Relaxed surfaces of PdSr8 (Fm-3m)

Miller indices refer to the conventional cell with roughly a = 12.2 Å. A slab's termination, or an adsorbate's site, needn't be the most stable one. Unless it was free, the lattice is the bulk crystal's, which may come from another functional.

A (111) slab (2 Pd and 16 Sr atoms, net moment 0.9 μB), relaxed in r2SCAN+rVV10:
18
Lattice="8.6055 0 0 -4.3027 7.4526 0 0 0 25.9395" pbc="T T F"
Sr 0 2.479 7.795
Sr 4.303 2.484 7.769
Sr -2.156 6.213 7.795
Sr 2.156 6.213 7.795
Pd 0 0 9.444
Sr 2.128 1.228 11.196
Sr 6.478 1.228 11.196
Sr 0 4.968 11.193
Sr 4.303 4.996 11.196
Sr 0 0 14.747
Sr -2.128 3.74 14.743
Sr 2.128 3.74 14.743
Sr 0 7.425 14.743
Pd 0 4.968 16.495
Sr 0 2.49 18.145
Sr -2.147 6.208 18.145
Sr 2.147 6.208 18.145
Sr 4.303 2.484 18.171

A (221) slab (6 Pd and 48 Sr atoms, net moment 2 μB), relaxed in r2SCAN+rVV10 with the first 22 atoms held:
54
Lattice="8.6055 0 0 0 25.8165 0 0 0 29.5483" pbc="T T F"
Sr 0 4.303 12.746
Sr 4.303 4.338 12.733
Sr 4.303 17.211 12.746
Sr 0 17.176 12.758
Sr 2.178 7.88 13.735
Sr 6.428 7.88 13.735
Pd 0 14.342 13.76
Sr 2.178 20.805 13.785
Sr 6.428 20.805 13.785
Sr 0 11.509 14.762
Sr 4.303 11.474 14.774
Sr 4.303 24.347 14.787
Sr 0 24.382 14.774
Sr 2.125 2.16 15.813
Sr 6.481 2.16 15.813
Sr 2.125 15.051 15.763
Sr 6.481 15.051 15.763
Pd 4.303 21.514 15.788
Sr 0 5.702 16.815
Sr 4.303 5.737 16.802
Sr 0 18.645 16.802
Sr 4.303 18.681 16.79
Sr 2.158 25.021 7.808
Sr 6.448 25.021 7.808
Sr 0 2.735 8.745
Sr 4.303 2.802 8.678
Pd 0 25.705 9.685
Sr 2.172 6.407 9.755
Sr 6.433 6.407 9.755
Sr 0 10.008 10.703
Sr 4.303 22.721 10.682
Sr 0 22.868 10.693
Sr 4.303 9.98 10.754
Sr 2.15 0.616 11.666
Sr 6.455 0.616 11.666
Pd 4.303 7.167 11.698
Sr 2.125 13.597 11.803
Sr 6.48 13.597 11.803
Sr 2.177 22.259 17.745
Sr 6.428 22.259 17.745
Pd 0 2.873 17.851
Sr 2.153 9.424 17.883
Sr 6.453 9.424 17.883
Sr 4.303 0.032 18.845
Sr 0 0.06 18.794
Sr 4.303 12.988 18.855
Sr 0 13.136 18.867
Sr 2.131 3.633 19.793
Sr 6.475 3.633 19.793
Pd 4.303 10.151 19.864
Sr 4.303 7.305 20.804
Sr 0 7.238 20.87
Sr 2.145 10.835 21.74
Sr 6.461 10.835 21.74

A (110) slab (3 Pd and 24 Sr atoms, net moment 2.2 μB), relaxed in r2SCAN+rVV10:
27
Lattice="8.6055 0 0 0 12.17 0 0 0 28.2552" pbc="T T F"
Sr 2.161 0 7.784
Sr 6.445 0 7.784
Pd 0 0 9.757
Sr 0 3.03 9.8
Sr 4.303 3.256 9.762
Sr 4.303 8.914 9.762
Sr 0 9.14 9.8
Sr 2.149 0 11.873
Sr 6.456 0 11.873
Sr 2.145 6.085 12.057
Sr 6.461 6.085 12.057
Sr 0 2.947 14.128
Sr 4.303 3.073 14.128
Pd 4.303 6.085 14.128
Sr 4.303 9.097 14.128
Sr 0 9.223 14.128
Sr 2.145 6.085 16.198
Sr 6.461 6.085 16.198
Sr 2.149 0 16.382
Sr 6.456 0 16.382
Pd 0 0 18.499
Sr 0 3.03 18.455
Sr 4.303 3.256 18.494
Sr 4.303 8.914 18.494
Sr 0 9.14 18.455
Sr 2.161 0 20.471
Sr 6.445 0 20.471

A (100) slab (2 Pd and 16 Sr atoms, net moment 1.8 μB), relaxed in r2SCAN+rVV10 with the first 9 atoms held:
18
Lattice="8.6055 0 0 0 8.6055 0 0 0 24.565" pbc="T T F"
Sr 0 0 10.705
Sr 4.303 0 10.742
Sr 0 4.303 10.742
Sr 4.303 4.303 10.78
Sr 2.178 2.178 13.785
Sr 6.428 2.178 13.785
Pd 4.303 4.303 13.785
Sr 2.178 6.428 13.785
Sr 6.428 6.428 13.785
Sr 2.108 2.108 7.721
Sr 6.497 2.108 7.721
Sr 2.108 6.497 7.721
Sr 6.497 6.497 7.721
Pd 0 0 7.791
Sr 0 0 16.76
Sr 4.303 0 16.77
Sr 0 4.303 16.77
Sr 4.303 4.303 16.75

A (331) slab (4 Pd and 32 Sr atoms, net moment 2 μB), relaxed in r2SCAN+rVV10 with the first 18 atoms held:
36
Lattice="8.6055 0 0 4.3027 18.7552 0 0 0 27.9123" pbc="T T F"
Sr 2.125 0.487 11.836
Sr 6.481 0.487 11.836
Sr 4.303 9.835 11.871
Sr 8.605 9.871 11.862
Pd 4.303 6.91 12.56
Sr 4.303 3.985 13.25
Sr 8.605 3.948 13.258
Sr 6.481 13.332 13.284
Sr 10.73 13.332 13.284
Sr 2.178 7.397 14.628
Sr 6.428 7.397 14.628
Sr 8.605 16.744 14.663
Sr 4.303 16.781 14.654
Pd 8.605 13.82 15.352
Sr 8.605 10.895 16.042
Sr 2.125 1.487 16.076
Sr 6.481 1.487 16.076
Sr 4.303 10.858 16.05
Sr 6.456 18.217 7.836
Sr 10.755 18.217 7.836
Sr 4.303 2.93 9.074
Sr 8.605 2.876 9.087
Pd 4.303 18.716 9.767
Sr 2.173 6.393 10.531
Sr 6.432 6.393 10.531
Sr 8.605 15.65 10.453
Sr 4.303 15.774 10.466
Sr 8.605 4.955 17.446
Sr 6.476 14.337 17.382
Sr 10.735 14.337 17.382
Sr 4.303 5.079 17.46
Pd 8.605 2.013 18.145
Sr 8.605 17.8 18.839
Sr 4.303 17.853 18.825
Sr 2.153 2.513 20.077
Sr 6.453 2.513 20.077

A (531) slab (5 Pd and 40 Sr atoms, net moment 2.8 μB), relaxed in r2SCAN+rVV10:
45
Lattice="14.9051 0 0 -2.4842 14.6967 0 0 0 28.7078" pbc="T T F"
Sr -1.07 13.267 7.969
Sr 12.516 0.554 8.779
Sr 5.314 0.253 9.222
Sr 1.352 2.401 9.681
Sr 8.814 2.616 9.881
Pd -2.435 14.447 10.231
Sr 5.073 4.474 10.708
Sr 12.555 4.551 10.665
Sr 11.136 11.827 10.904
Sr 7.137 13.466 11.579
Sr 8.789 6.506 11.741
Sr 1.273 6.539 11.782
Sr -0.072 13.761 11.959
Pd 7.53 3.841 12.246
Sr 5.034 8.577 12.569
Sr 13.611 0.931 12.672
Sr 12.451 8.329 12.941
Sr 6.362 1.187 13.08
Sr 2.485 2.95 13.73
Sr 9.998 2.984 13.749
Sr 1.218 10.248 13.886
Sr 8.704 10.127 14.037
Pd 0 7.558 14.354
Sr 6.201 4.99 14.67
Sr 13.687 4.869 14.821
Sr 4.907 12.133 14.959
Sr 12.42 12.167 14.977
Sr 8.543 13.93 15.628
Sr 2.454 6.787 15.766
Sr 1.294 14.186 16.036
Sr 9.872 6.539 16.139
Pd 7.375 11.275 16.462
Sr 0.072 1.356 16.749
Sr -1.273 8.577 16.926
Sr 6.116 8.611 16.967
Sr 7.769 1.65 17.128
Sr 3.77 3.289 17.804
Sr 2.351 10.565 18.042
Sr 9.832 10.642 18
Pd 2.435 0.669 18.476
Sr 6.091 12.5 18.827
Sr -1.352 12.716 19.027
Sr 12.075 0.167 19.486
Sr 2.389 14.562 19.929
Sr 1.07 1.849 20.739

A (531) slab (8 Pd and 64 Sr atoms, net moment 4.6 μB), relaxed in r2SCAN+rVV10:
72
Lattice="14.9051 0 0 -2.4842 14.6967 0 0 0 34.8791" pbc="T T F"
Sr -1.124 13.396 7.86
Sr 12.508 0.638 8.754
Sr 5.265 0.343 9.053
Sr 1.344 2.445 9.734
Sr 8.788 2.666 9.87
Pd 12.453 14.479 10.198
Sr 12.533 4.569 10.676
Sr 5.049 4.483 10.754
Sr 11.134 11.843 10.783
Sr 7.189 13.559 11.579
Sr 8.781 6.519 11.745
Sr 1.306 6.459 11.817
Sr -0.065 13.713 11.848
Pd 7.509 3.841 12.27
Sr 13.601 0.898 12.676
Sr 5.078 8.53 12.658
Sr 12.51 8.358 12.85
Sr 6.279 1.144 12.92
Sr 2.48 2.873 13.806
Sr 9.944 2.96 13.782
Sr 1.258 10.22 13.842
Sr 8.739 10.256 13.951
Pd 0.048 7.528 14.324
Sr 13.689 4.842 14.802
Sr 6.264 4.914 14.783
Sr 12.436 12.136 14.907
Sr 4.987 12.151 14.925
Sr 2.499 6.736 15.834
Sr 8.636 14.011 15.791
Sr 1.218 14.043 15.937
Sr 9.95 6.714 15.957
Pd 7.463 11.335 16.436
Sr 0.012 1.214 16.884
Sr 7.469 1.307 16.91
Sr -1.208 8.566 16.892
Sr 6.227 8.657 16.956
Sr 3.709 3.1 17.923
Sr 11.145 3.191 17.987
Sr 2.467 10.451 17.969
Sr 9.925 10.544 17.995
Pd 2.473 0.422 18.443
Sr -0.013 5.044 18.922
Sr 6.234 12.411 18.942
Sr 7.438 5.022 19.045
Sr -1.184 12.443 19.088
Sr 2.466 14.303 19.955
Sr 9.922 14.318 19.972
Sr 3.673 6.843 20.096
Sr 11.153 6.916 20.077
Pd 9.889 4.229 20.555
Sr 1.198 1.501 20.928
Sr 8.679 1.537 21.037
Sr -0.007 8.798 21.097
Sr 7.457 8.884 21.073
Sr 12.332 3.399 22.029
Sr 3.658 10.613 21.959
Sr 4.858 3.228 22.221
Sr 11.241 10.859 22.203
Pd 2.428 7.916 22.609
Sr 7.518 12.741 23.031
Sr 1.155 5.239 23.134
Sr 8.63 5.298 23.062
Sr 0.264 12.895 23.3
Sr 4.888 7.274 24.125
Sr 11.224 14.611 24.096
Sr 12.309 7.188 24.203
Pd 9.905 11.975 24.681
Sr 1.149 9.091 25.009
Sr 8.593 9.312 25.145
Sr 4.671 11.414 25.826
Sr 12.334 11.12 26.125
Sr 8.577 13.058 27.019

A (311) slab (3 Pd and 24 Sr atoms, net moment 1.8 μB), relaxed in r2SCAN+rVV10 with the first 13 atoms held:
27
Lattice="8.6055 0 0 -4.3027 14.2706 0 0 0 26.3969" pbc="T T F"
Sr 4.303 12.989 11.324
Sr 2.125 5.862 11.369
Sr 6.481 5.862 11.369
Sr 0 12.973 11.358
Pd 0 7.784 12.275
Sr 0 2.595 13.193
Sr 4.303 2.579 13.227
Sr -2.125 9.706 13.181
Sr 2.125 9.706 13.181
Sr 0 6.503 14.994
Sr 4.303 6.487 15.027
Sr -2.125 13.646 15.039
Sr 2.125 13.646 15.039
Sr -2.203 12.44 7.793
Sr 2.203 12.44 7.793
Pd 0 0.029 8.723
Sr 2.106 1.958 9.524
Sr 6.5 1.958 9.524
Sr 4.303 9.121 9.526
Sr 0 9.133 9.589
Pd 4.303 1.303 15.97
Sr 2.159 3.17 16.836
Sr 6.446 3.17 16.836
Sr 0 10.33 16.82
Sr 4.303 10.353 16.818
Sr 0 14.175 18.556
Sr 4.303 14.167 18.572

A (211) slab (5 Pd and 40 Sr atoms, net moment 1.1 μB), relaxed in r2SCAN+rVV10:
45
Lattice="8.6055 0 0 0 21.079 0 0 0 30.2439" pbc="T T F"
Sr 0 1.994 7.836
Sr 2.13 19.568 9.027
Sr 6.476 19.568 9.027
Pd 0 0.233 10.144
Sr 0 15.916 10.099
Sr 4.303 15.982 10.207
Sr 0 5.685 10.275
Sr 2.107 1.937 11.427
Sr 6.498 1.937 11.427
Sr 2.156 12.415 11.366
Sr 6.45 12.415 11.366
Sr 4.303 8.62 12.293
Pd 4.303 14.105 12.542
Sr 0 19.449 12.577
Sr 4.303 19.483 12.713
Sr 0 8.919 12.803
Sr 2.175 15.828 13.821
Sr 6.43 15.828 13.821
Sr 2.145 5.328 13.945
Sr 6.46 5.328 13.945
Sr 4.303 12.213 14.928
Sr 0 1.712 15.147
Pd 0 7.026 15.122
Sr 0 12.34 15.096
Sr 4.303 1.839 15.315
Sr 2.145 8.725 16.299
Sr 6.46 8.725 16.299
Sr 2.175 19.303 16.423
Sr 6.43 19.303 16.423
Sr 0 5.134 17.441
Sr 4.303 15.649 17.531
Sr 0 15.682 17.667
Pd 4.303 21.027 17.702
Sr 4.303 5.433 17.951
Sr 2.107 12.116 18.817
Sr 6.498 12.116 18.817
Sr 2.156 1.638 18.878
Sr 6.45 1.638 18.878
Sr 0 8.368 19.968
Sr 4.303 19.15 20.037
Pd 0 13.82 20.1
Sr 0 19.215 20.145
Sr 2.13 15.563 21.217
Sr 6.476 15.563 21.217
Sr 0 12.059 22.408

A (211) slab (5 Pd and 40 Sr atoms, net moment 0.5 μB), relaxed in r2SCAN+rVV10:
45
Lattice="8.6055 0 0 0 21.079 0 0 0 30.2439" pbc="T T F"
Sr 0 1.914 7.845
Sr 2.11 19.486 9.046
Sr 6.496 19.486 9.046
Sr 0 15.943 10.139
Pd 0 0.168 10.176
Sr 4.303 15.945 10.239
Sr 0 5.584 10.266
Sr 2.172 12.324 11.349
Sr 6.434 12.324 11.349
Sr 2.116 1.883 11.428
Sr 6.489 1.883 11.428
Sr 4.303 8.581 12.272
Pd 4.303 14.031 12.535
Sr 0 19.428 12.63
Sr 4.303 19.436 12.719
Sr 0 8.855 12.763
Sr 2.193 15.807 13.793
Sr 6.413 15.807 13.793
Sr 2.135 5.313 13.944
Sr 6.471 5.313 13.944
Sr 4.303 12.209 14.947
Pd 0 7.026 15.122
Sr 0 12.345 15.076
Sr 0 1.707 15.168
Sr 4.303 1.843 15.297
Sr 2.135 8.74 16.299
Sr 6.471 8.74 16.299
Sr 2.193 19.325 16.451
Sr 6.413 19.325 16.451
Sr 0 5.198 17.481
Sr 4.303 15.695 17.524
Sr 0 15.704 17.614
Pd 4.303 0.021 17.709
Sr 4.303 5.472 17.972
Sr 2.116 12.169 18.816
Sr 6.489 12.169 18.816
Sr 2.172 1.728 18.895
Sr 6.434 1.728 18.895
Sr 0 8.469 19.978
Sr 4.303 19.187 20.004
Pd 0 13.885 20.068
Sr 0 19.189 20.105
Sr 2.11 15.645 21.198
Sr 6.496 15.645 21.198
Sr 0 12.139 22.399

A (211) slab (8 Pd and 64 Sr atoms, net moment 5.2 μB), relaxed in r2SCAN+rVV10:
72
Lattice="8.6055 0 0 0 21.079 0 0 0 37.6965" pbc="T T F"
Sr 0 1.94 7.827
Sr 2.116 19.504 9.02
Sr 6.489 19.504 9.02
Pd 0 0.174 10.148
Sr 0 15.932 10.127
Sr 4.303 15.922 10.191
Sr 0 5.6 10.253
Sr 2.104 1.894 11.411
Sr 6.502 1.894 11.411
Sr 2.174 12.349 11.351
Sr 6.432 12.349 11.351
Sr 4.303 8.594 12.317
Pd 4.303 14.081 12.524
Sr 0 19.446 12.615
Sr 4.303 19.429 12.681
Sr 0 8.869 12.801
Sr 2.196 15.833 13.805
Sr 6.41 15.833 13.805
Sr 2.115 5.327 13.936
Sr 6.491 5.327 13.936
Sr 4.303 12.292 14.946
Sr 0 12.364 15.093
Sr 0 1.793 15.169
Sr 4.303 1.781 15.199
Pd 0 7.049 15.181
Sr 2.159 8.772 16.328
Sr 6.447 8.772 16.328
Sr 2.175 19.363 16.413
Sr 6.431 19.363 16.413
Sr 4.303 15.792 17.545
Pd 4.303 0.017 17.64
Sr 0 5.294 17.612
Sr 4.303 5.274 17.64
Sr 0 15.81 17.63
Sr 2.133 12.32 18.813
Sr 6.472 12.32 18.813
Sr 2.17 1.733 18.884
Sr 6.436 1.733 18.884
Sr 0 8.779 20.056
Sr 4.303 8.758 20.084
Pd 0 14.035 20.056
Sr 4.303 19.322 20.066
Sr 0 19.34 20.152
Sr 2.128 15.769 21.283
Sr 6.477 15.769 21.283
Sr 2.144 5.28 21.369
Sr 6.461 5.28 21.369
Pd 4.303 7.004 22.515
Sr 0 12.272 22.497
Sr 4.303 12.26 22.527
Sr 4.303 1.689 22.603
Sr 0 1.761 22.751
Sr 2.188 8.725 23.76
Sr 6.418 8.725 23.76
Sr 2.107 19.299 23.892
Sr 6.499 19.299 23.892
Sr 4.303 5.184 24.896
Sr 0 15.703 25.015
Sr 4.303 15.686 25.082
Pd 0 21.05 25.173
Sr 0 5.459 25.379
Sr 2.129 1.703 26.345
Sr 6.476 1.703 26.345
Sr 2.199 12.159 26.286
Sr 6.407 12.159 26.286
Sr 4.303 8.452 27.443
Pd 4.303 13.878 27.548
Sr 0 19.21 27.505
Sr 4.303 19.2 27.569
Sr 2.187 15.628 28.676
Sr 6.419 15.628 28.676
Sr 4.303 12.113 29.87
